Relaxed surfaces of Nd4Sr12O15 (Im-3m)

Miller indices refer to the conventional cell with roughly a = 10.2 Å. A slab's termination, or an adsorbate's site, needn't be the most stable one. Unless it was free, the lattice is the bulk crystal's, which may come from another functional.

A (100) slab (8 Nd, 30 O and 24 Sr atoms), relaxed in r2SCAN with the first 31 atoms held:
62
Lattice="10.2637 0 0 0 10.2637 0 0 0 23.2879" pbc="T T F"
Sr 2.636 0 10.396
O 5.132 0 10.396
Sr 7.628 0 10.396
Sr 0 2.636 10.396
O 2.576 2.576 10.396
Sr 5.132 2.566 10.396
O 7.688 2.576 10.396
O 0 5.132 10.396
Sr 2.566 5.132 10.396
O 5.132 5.132 10.396
Sr 7.698 5.132 10.396
Sr 0 7.628 10.396
O 2.576 7.688 10.396
Sr 5.132 7.698 10.396
O 7.688 7.688 10.396
Sr 5.132 5.132 12.892
Sr 0 0 13.032
O 2.576 0 12.972
Sr 5.132 0 12.962
O 7.688 0 12.972
O 0 2.576 12.972
Nd 2.566 2.566 12.962
O 5.132 2.556 12.952
Nd 7.698 2.566 12.962
Sr 0 5.132 12.962
O 2.556 5.132 12.952
O 7.708 5.132 12.952
O 0 7.688 12.972
Nd 2.566 7.698 12.962
O 5.132 7.708 12.952
Nd 7.698 7.698 12.962
Sr 0 0 7.499
Sr 5.132 0 7.693
Sr 0 5.132 7.693
Sr 5.132 5.132 7.747
O 2.565 0 7.915
O 7.698 0 7.915
O 0 2.565 7.915
O 5.132 2.558 7.932
O 2.558 5.132 7.932
O 7.706 5.132 7.932
O 0 7.698 7.915
O 5.132 7.706 7.932
Nd 2.562 2.562 7.954
Nd 7.702 2.562 7.954
Nd 2.562 7.702 7.954
Nd 7.702 7.702 7.954
O 2.553 2.553 15.268
O 7.71 2.553 15.268
O 2.553 7.71 15.268
O 7.71 7.71 15.268
O 0 0 15.42
O 5.132 0 15.435
O 0 5.132 15.435
Sr 2.531 0 15.629
Sr 7.733 0 15.629
Sr 5.132 2.438 15.643
Sr 0 2.531 15.629
Sr 2.438 5.132 15.643
Sr 7.826 5.132 15.643
Sr 0 7.733 15.629
Sr 5.132 7.826 15.643

A (310) slab (16 Nd, 60 O and 48 Sr atoms), relaxed in r2SCAN with the first 47 atoms held:
124
Lattice="10.2637 0 0 -5.1319 16.2284 0 0 0 29.3141" pbc="T T F"
Sr 0 5.68 12.629
O 2.556 5.689 12.632
O 7.708 5.689 12.632
O -2.556 13.797 12.619
Sr 0 13.794 12.629
O 2.556 13.797 12.619
Sr 5.132 13.816 12.562
Sr 5.132 5.746 12.651
O 0 0.012 13.434
Nd 2.566 0 13.44
Nd 7.698 0 13.44
Sr -2.566 8.114 13.44
O 0 8.114 13.44
Sr 2.566 8.114 13.44
O 5.132 8.114 13.44
O 0 16.216 13.446
O -2.556 10.539 14.248
O 2.556 10.539 14.248
Sr 5.132 10.482 14.229
Sr 0 2.434 14.251
O 2.556 2.431 14.261
Sr 5.132 2.412 14.318
O 7.708 2.431 14.261
Sr 0 10.548 14.251
O 0 4.862 15.05
Nd 2.566 4.869 15.063
O 5.132 4.875 15.075
Nd 7.698 4.869 15.063
Sr -2.496 12.983 15.063
O 0 12.983 15.063
Sr 2.496 12.983 15.063
Sr 0 7.325 15.808
O 2.576 7.306 15.865
Sr 5.132 7.303 15.874
O 7.688 7.306 15.865
O -2.556 15.426 15.877
Sr 0 15.417 15.874
O 2.556 15.426 15.877
Sr 5.132 15.483 15.896
O 0 1.623 16.686
Sr 2.566 1.623 16.686
O 5.132 1.623 16.686
Sr 7.698 1.623 16.686
Nd -2.566 9.737 16.686
O 0 9.749 16.679
Nd 2.566 9.737 16.686
O 5.132 9.725 16.692
Sr 0 15.862 7.554
Sr 5.132 15.887 7.573
O -2.552 16.171 8.007
O 2.552 16.171 8.007
Nd 2.584 2.117 8.191
Nd 7.68 2.117 8.191
O 5.132 1.9 8.547
O 0 1.878 8.589
Sr 5.132 4.383 9.062
Sr 0 4.281 9.249
Sr 0 12.294 9.218
Sr 5.132 12.296 9.201
O 2.566 4.206 9.473
O 7.698 4.206 9.473
O -2.565 12.328 9.732
O 2.565 12.328 9.732
O 0 14.7 9.884
O 5.132 14.695 9.878
Sr -2.569 14.746 10.004
Sr 2.569 14.746 10.004
O 0 6.502 10.316
O 5.132 6.51 10.297
Nd 2.564 6.505 10.356
Nd 7.699 6.505 10.356
Sr 5.132 0.826 10.878
Sr 0 0.882 10.909
Sr 5.132 8.889 10.906
Sr 0 8.881 10.951
O -2.573 8.866 11.111
O 2.573 8.866 11.111
O 2.564 0.763 11.273
O 7.7 0.763 11.273
O 0 3.279 11.739
Nd -2.57 11.325 11.684
Nd 2.57 11.325 11.684
O 0 11.359 11.701
O 5.132 11.352 11.665
Sr 2.496 3.233 11.807
Sr 7.768 3.233 11.807
Sr 5.132 12.118 17.544
O -2.559 12.17 17.546
Sr 0 12.157 17.518
O 2.559 12.17 17.546
Sr 0 3.981 17.595
Sr 5.132 4.075 17.601
O 2.575 3.978 17.767
O 7.688 3.978 17.767
O 5.132 6.619 18.196
O 5.132 14.521 18.328
Sr 2.708 6.543 18.406
Sr 7.556 6.543 18.406
Nd -2.575 14.574 18.356
O 0 14.55 18.388
Nd 2.575 14.574 18.356
O -2.555 9.038 18.876
O 2.555 9.038 18.876
O 2.551 0.854 19.054
O 7.712 0.854 19.054
Sr 5.132 0.741 19.236
Sr 0 0.644 19.323
Sr 5.132 8.882 19.265
Sr 0 8.961 19.3
O 5.132 3.029 19.749
O 0 2.978 19.775
O 5.132 11.257 19.785
Nd 2.546 2.997 19.928
Nd 7.718 2.997 19.928
O 0 11.334 19.852
Sr -2.579 11.262 20.036
Sr 2.579 11.262 20.036
O -2.557 13.787 20.512
O 2.557 13.787 20.512
Sr 5.132 13.465 20.813
Sr 0 13.552 20.835
O 5.132 15.74 21.495
Sr -2.944 15.672 22.258
Sr 2.944 15.672 22.258

A (411) slab (20 Nd, 75 O and 60 Sr atoms), relaxed in r2SCAN with the first 62 atoms held:
155
Lattice="14.5151 0 0 -7.2576 15.3956 0 0 0 28.2138" pbc="T T F"
Nd 0 0.855 11.987
Sr 3.629 0.855 11.987
Nd 7.258 0.855 11.987
Sr 10.886 0.855 11.987
O 7.258 8.54 11.982
O -3.629 8.553 11.987
O 0 8.566 11.991
O 3.629 8.553 11.987
O 1.821 2.556 12.598
O 5.436 2.563 12.58
O 9.079 2.563 12.58
O 12.694 2.556 12.598
Sr 5.394 10.217 12.575
Sr 9.121 10.217 12.575
Sr -1.814 10.264 12.591
Sr 1.814 10.264 12.591
Sr 7.258 4.3 13.13
Nd 3.629 4.277 13.196
Nd 10.886 4.277 13.196
O -3.615 11.974 13.196
O 0 11.974 13.196
O 3.615 11.974 13.196
Sr 0 4.253 13.262
O -1.821 5.99 13.813
O 1.821 5.99 13.813
O 5.436 5.997 13.794
O 9.079 5.997 13.794
Sr -5.394 13.732 13.818
Sr -1.814 13.685 13.801
Sr 1.814 13.685 13.801
Sr 5.394 13.732 13.818
O 0 0.013 14.41
O 3.629 0 14.406
O 10.886 0 14.406
Sr -3.629 7.698 14.406
Nd 0 7.698 14.406
Sr 3.629 7.698 14.406
Nd 7.258 7.698 14.406
O 0 15.382 14.401
Sr 1.814 1.711 15.011
Sr 5.394 1.664 14.994
Sr 9.121 1.664 14.994
Sr 12.701 1.711 15.011
O -1.821 9.405 14.999
O 1.821 9.405 14.999
O 5.436 9.399 15.018
O 9.079 9.399 15.018
Sr 0 11.142 15.549
O 0 3.421 15.615
O 3.615 3.421 15.615
O 10.9 3.421 15.615
Nd -3.629 11.119 15.615
Nd 3.629 11.119 15.615
Sr 7.258 11.096 15.681
Sr -1.814 5.132 16.22
Sr 1.814 5.132 16.22
Sr 5.394 5.179 16.237
Sr 9.121 5.179 16.237
O -5.436 12.833 16.232
O -1.821 12.84 16.213
O 1.821 12.84 16.213
O 5.436 12.833 16.232
Nd 3.473 6.17 7.491
Nd 11.042 6.17 7.491
Sr 7.258 6.459 8.156
O 5.19 5.237 8.27
O 9.325 5.237 8.27
Nd 0 6.881 8.26
Sr 1.85 0.471 8.556
Sr 12.665 0.471 8.556
O -2.173 7.511 8.823
O 2.173 7.511 8.823
Sr 5.423 0.234 8.887
Sr 9.092 0.234 8.887
O 5.637 8.226 9.183
O 8.878 8.226 9.183
Sr -3.558 9.546 9.364
Sr 3.558 9.546 9.364
O 3.613 1.713 9.636
O 10.902 1.713 9.636
Nd 7.258 9.63 9.735
O 0 1.651 9.804
O 7.258 1.663 9.826
Sr 1.89 3.495 10.002
Sr 12.625 3.495 10.002
Sr 5.423 3.57 9.957
Sr 9.092 3.57 9.957
O 5.4 11.268 10.334
O 9.116 11.268 10.334
O -2.145 11.323 10.417
O 2.145 11.323 10.417
Sr 7.258 13.02 10.512
Sr 0 12.578 10.557
Nd -3.722 12.82 10.735
Nd 3.722 12.82 10.735
O 7.258 5.174 10.778
O 3.573 5.017 11.102
O 10.942 5.017 11.102
Sr 5.386 6.816 11.164
Sr 9.129 6.816 11.164
Sr -1.864 6.963 11.28
Sr 1.864 6.963 11.28
O -1.749 14.639 11.394
O 1.749 14.639 11.394
O -5.545 14.622 11.519
O 5.545 14.622 11.519
O 0 6.939 16.508
O 7.258 6.95 16.512
O 3.602 6.826 16.928
O 10.913 6.826 16.928
Sr -3.64 14.512 16.943
Nd 0 14.511 16.918
Sr 3.64 14.512 16.943
Nd 7.258 14.459 16.85
O 1.746 0.775 17.327
O 12.769 0.775 17.327
O 5.485 0.765 17.367
O 9.03 0.765 17.367
Sr -1.829 8.443 17.571
Sr 1.829 8.443 17.571
Sr 5.479 8.508 17.582
Sr 9.036 8.508 17.582
O -3.617 10.335 17.733
O 3.617 10.335 17.733
O 7.258 10.254 17.947
Sr 0 2.362 17.959
Nd 3.619 2.501 18.23
Nd 10.896 2.501 18.23
Sr 7.258 2.356 18.284
O -1.744 4.174 18.588
O 1.744 4.174 18.588
O 5.298 4.17 18.569
O 9.217 4.17 18.569
Sr -5.479 11.817 18.833
Sr 5.479 11.817 18.833
Sr -1.911 11.903 18.824
Sr 1.911 11.903 18.824
O 0 13.532 18.964
O 7.258 13.662 18.957
O -3.689 13.501 19.186
O 3.689 13.501 19.186
Nd 7.258 5.426 19.483
Sr 3.759 5.903 19.466
Sr 10.756 5.903 19.466
O 5.78 7.143 19.594
O 8.735 7.143 19.594
Nd 0 4.98 19.806
O 3.576 1.216 19.936
O 10.94 1.216 19.936
Sr -5.38 15.075 20.127
Sr 5.38 15.075 20.127
Sr -1.822 15.216 20.138
Sr 1.822 15.216 20.138
O 7.258 1.139 20.185
Sr 7.258 8.392 21.025

A (210) slab (20 Nd, 75 O and 60 Sr atoms), relaxed in r2SCAN with the first 77 atoms held:
155
Lattice="10.2637 0 0 0 22.9504 0 0 0 29.2903" pbc="T T F"
Sr 0 19.539 12.287
O 2.576 19.512 12.341
O 7.688 19.512 12.341
O 0 2.295 12.35
Sr 2.496 2.295 12.35
Sr 7.768 2.295 12.35
Sr 0 8.001 12.413
O 2.576 8.028 12.359
Sr 5.132 8.033 12.35
O 7.688 8.028 12.359
O 0 13.77 12.35
Sr 2.566 13.77 12.35
O 5.132 13.77 12.35
Sr 7.698 13.77 12.35
Sr 5.132 19.508 12.35
Sr 0 4.59 13.498
O 2.556 4.599 13.502
O 7.708 4.599 13.502
Sr 5.132 4.653 13.529
O 0 10.332 13.511
Nd 2.566 10.328 13.498
O 5.132 10.323 13.484
Nd 7.698 10.328 13.498
Sr 0 16.003 13.466
O 2.576 16.056 13.493
Sr 5.132 16.065 13.498
O 7.688 16.056 13.493
O 0 21.816 13.493
Nd 2.566 21.803 13.498
O 5.132 21.79 13.502
Nd 7.698 21.803 13.498
Sr 0 1.148 14.645
O 0 6.885 14.645
Sr 2.566 6.885 14.645
O 5.132 6.885 14.645
Sr 7.698 6.885 14.645
Sr 0 12.623 14.645
O 2.556 12.627 14.636
O 7.708 12.627 14.636
Sr 5.132 12.654 14.582
Sr 2.636 18.36 14.645
O 5.132 18.36 14.645
Sr 7.628 18.36 14.645
O 2.556 1.143 14.654
Sr 5.132 1.116 14.708
O 7.708 1.143 14.654
O 0 3.438 15.779
Nd 2.566 3.443 15.793
O 5.132 3.447 15.806
Nd 7.698 3.443 15.793
Sr 5.132 9.118 15.761
Sr 0 9.18 15.793
O 2.556 9.171 15.788
O 7.708 9.171 15.788
O 0 14.905 15.797
Nd 2.566 14.918 15.793
O 5.132 14.931 15.788
Nd 7.698 14.918 15.793
Sr 0 20.718 15.824
O 2.576 20.664 15.797
Sr 5.132 20.655 15.793
O 7.688 20.664 15.797
O 0 0 16.94
Sr 2.566 0 16.94
O 5.132 0 16.94
Sr 7.698 0 16.94
O 2.576 5.742 16.931
Sr 5.132 5.738 16.94
O 7.688 5.742 16.931
Sr 0 5.769 16.878
O 0 11.475 16.94
Sr 2.496 11.475 16.94
Sr 7.768 11.475 16.94
O 2.576 17.208 16.949
Sr 5.132 17.213 16.94
O 7.688 17.208 16.949
Sr 0 17.181 17.003
Sr 5.132 22.34 7.595
Sr 0 22.37 7.623
O 2.579 22.594 8.093
O 7.685 22.594 8.093
Nd 2.59 1.766 8.589
Nd 7.673 1.766 8.589
Sr 0 18.586 8.713
Sr 5.132 18.586 8.725
O 5.132 1.489 8.918
O 0 1.46 8.968
O 2.566 18.554 9.226
O 7.698 18.554 9.226
O 0 20.845 9.73
O 5.132 20.852 9.738
Sr 5.132 3.859 9.796
Sr 2.562 20.886 9.849
Sr 7.702 20.886 9.849
Sr 0 3.741 9.933
Sr 0 14.937 9.972
Sr 5.132 14.947 9.99
O 2.556 3.614 10.182
O 7.707 3.614 10.182
O 2.559 15.174 10.372
O 7.705 15.174 10.372
O 0 17.259 11.03
Sr 0 0.108 11.117
Sr 5.132 0.062 11.073
Sr 5.132 11.473 11.129
Nd 2.558 17.295 11.061
O 5.132 17.262 11.078
Nd 7.705 17.295 11.061
Sr 0 11.474 11.16
O 0 5.761 11.339
O 5.132 5.782 11.32
Nd 2.565 5.783 11.373
Nd 7.699 5.783 11.373
O 2.567 22.872 11.479
O 7.697 22.872 11.479
O 2.562 11.47 11.624
O 7.702 11.47 11.624
O 0 7.92 17.823
O 5.132 7.941 17.825
O 2.578 13.897 17.831
O 7.686 13.897 17.831
Sr 5.132 2.255 18.14
Nd 2.574 7.873 18.061
Nd 7.689 7.873 18.061
O 0 19.434 18.096
Nd 2.556 19.481 18.138
Nd 7.708 19.481 18.138
Sr 0 2.211 18.174
Sr 0 13.641 18.223
O 5.132 19.438 18.152
O 2.563 2.129 18.308
O 7.701 2.129 18.308
Sr 5.132 13.769 18.277
O 5.132 4.481 19.032
O 0 15.958 19.067
O 5.132 16.046 19.126
O 2.557 21.817 19.161
O 7.707 21.817 19.161
Sr 2.548 15.933 19.32
Sr 7.716 15.933 19.32
Sr 5.132 21.698 19.344
Sr 0 21.624 19.418
Sr 2.975 4.638 19.779
Sr 7.289 4.638 19.779
O 2.571 18.361 20.138
O 7.693 18.361 20.138
O 0 0.93 20.177
O 5.132 0.938 20.168
Nd 2.576 0.931 20.317
Nd 7.688 0.931 20.317
Sr 0 17.999 20.422
Sr 5.132 18.08 20.438
O 0 20.166 21.394
Sr 2.192 20.005 22.128
Sr 8.072 20.005 22.128
